Relaxed crystal structures

ScZrTa3C5 (R3m), relaxed in r2SCAN:
{"group": "R3m", "cell": {"a": 3.202, "c": 39.504}, "sites": [["Sc", "3a", 0, 0, 0], ["Ta", "3a", 0, 0, 0.2018], ["Ta", "3a", 0, 0, 0.3996], ["Ta", "3a", 0, 0, 0.6003], ["Zr", "3a", 0, 0, 0.801], ["C", "3a", 0, 0, 0.0989], ["C", "3a", 0, 0, 0.2976], ["C", "3a", 0, 0, 0.5035], ["C", "3a", 0, 0, 0.7024], ["C", "3a", 0, 0, 0.9008]]}

ScHf2ZrTaC5 (R3m), relaxed in r2SCAN:
{"group": "R3m", "cell": {"a": 3.262, "c": 40.122}, "sites": [["Sc", "3a", 0, 0, 0], ["Hf", "3a", 0, 0, 0.2013], ["Hf", "3a", 0, 0, 0.3988], ["Ta", "3a", 0, 0, 0.6012], ["Zr", "3a", 0, 0, 0.8], ["C", "3a", 0, 0, 0.1], ["C", "3a", 0, 0, 0.2967], ["C", "3a", 0, 0, 0.5021], ["C", "3a", 0, 0, 0.7002], ["C", "3a", 0, 0, 0.9021]]}

ScZrTa3C5 (I4mm), relaxed in r2SCAN:
{"group": "I4mm", "cell": {"a": 3.21, "c": 22.704}, "sites": [["Sc", "2a", 0, 0, 0], ["Ta", "2a", 0, 0, 0.2011], ["Ta", "2a", 0, 0, 0.4043], ["Zr", "2a", 0, 0, 0.6012], ["Ta", "2a", 0, 0, 0.8013], ["C", "2a", 0, 0, 0.1043], ["C", "2a", 0, 0, 0.3012], ["C", "2a", 0, 0, 0.4957], ["C", "2a", 0, 0, 0.704], ["C", "2a", 0, 0, 0.8983]]}

ScZrTa4C4 (R-3m), relaxed in r2SCAN:
{"group": "R-3m", "cell": {"a": 3.186, "c": 45.851}, "sites": [["Sc", "3a", 0, 0, 0], ["Zr", "3b", 0, 0, 0.5], ["Ta", "6c", 0, 0, 0.3894], ["Ta", "6c", 0, 0, 0.8902], ["C", "6c", 0, 0, 0.6984], ["C", "6c", 0, 0, 0.1984]]}

ScZrTa3Os5 (R3m), relaxed in r2SCAN:
{"group": "R3m", "cell": {"a": 4.51, "c": 27.652}, "sites": [["Sc", "3a", 0, 0, 0], ["Ta", "3a", 0, 0, 0.2011], ["Ta", "3a", 0, 0, 0.3991], ["Ta", "3a", 0, 0, 0.6009], ["Zr", "3a", 0, 0, 0.8004], ["Os", "3a", 0, 0, 0.1], ["Os", "3a", 0, 0, 0.2995], ["Os", "3a", 0, 0, 0.5019], ["Os", "3a", 0, 0, 0.6997], ["Os", "3a", 0, 0, 0.9007]]}

Sc2Zr2Ta7C9 (R-3m), relaxed in r2SCAN:
{"group": "R-3m", "cell": {"a": 3.189, "c": 85.502}, "sites": [["Sc", "6c", 0, 0, 0.4542], ["Zr", "6c", 0, 0, 0.6981], ["Ta", "3a", 0, 0, 0], ["Ta", "6c", 0, 0, 0.3953], ["Ta", "6c", 0, 0, 0.7573], ["Ta", "6c", 0, 0, 0.1512], ["C", "6c", 0, 0, 0.348], ["C", "6c", 0, 0, 0.0483], ["C", "6c", 0, 0, 0.1037], ["C", "6c", 0, 0, 0.8039], ["C", "3b", 0, 0, 0.5]]}

ScZrTa3WC4 (R3m), relaxed in r2SCAN:
{"group": "R3m", "cell": {"a": 3.164, "c": 45.446}, "sites": [["Sc", "3a", 0, 0, 0], ["Zr", "3a", 0, 0, 0.498], ["W", "3a", 0, 0, 0.3887], ["Ta", "3a", 0, 0, 0.1068], ["Ta", "3a", 0, 0, 0.8891], ["Ta", "3a", 0, 0, 0.6099], ["C", "3a", 0, 0, 0.6982], ["C", "3a", 0, 0, 0.7991], ["C", "3a", 0, 0, 0.1968], ["C", "3a", 0, 0, 0.3012]]}

Sc2Zr2Ta7C9 (P-1), relaxed in r2SCAN:
{"group": "P-1", "cell": {"a": 5.51, "b": 5.548, "c": 8.528, "alpha": 90.44, "beta": 95.94, "gamma": 78.94}, "sites": [["Ta", "1a", 0, 0, 0], ["Ta", "2i", 0.3849, 0.2702, 0.4721], ["Ta", "2i", 0.7275, 0.5237, 0.915], ["Ta", "2i", 0.0787, 0.7953, 0.3704], ["Sc", "2i", 0.4464, 0.0871, 0.8214], ["Zr", "2i", 0.8158, 0.3584, 0.2715], ["C", "2i", 0.5519, 0.4115, 0.6801], ["C", "2i", 0.9129, 0.6854, 0.1325], ["C", "2i", 0.2723, 0.9586, 0.5827], ["C", "2i", 0.6418, 0.233, 0.0386], ["C", "1g", 0, 0.5, 0.5]]}
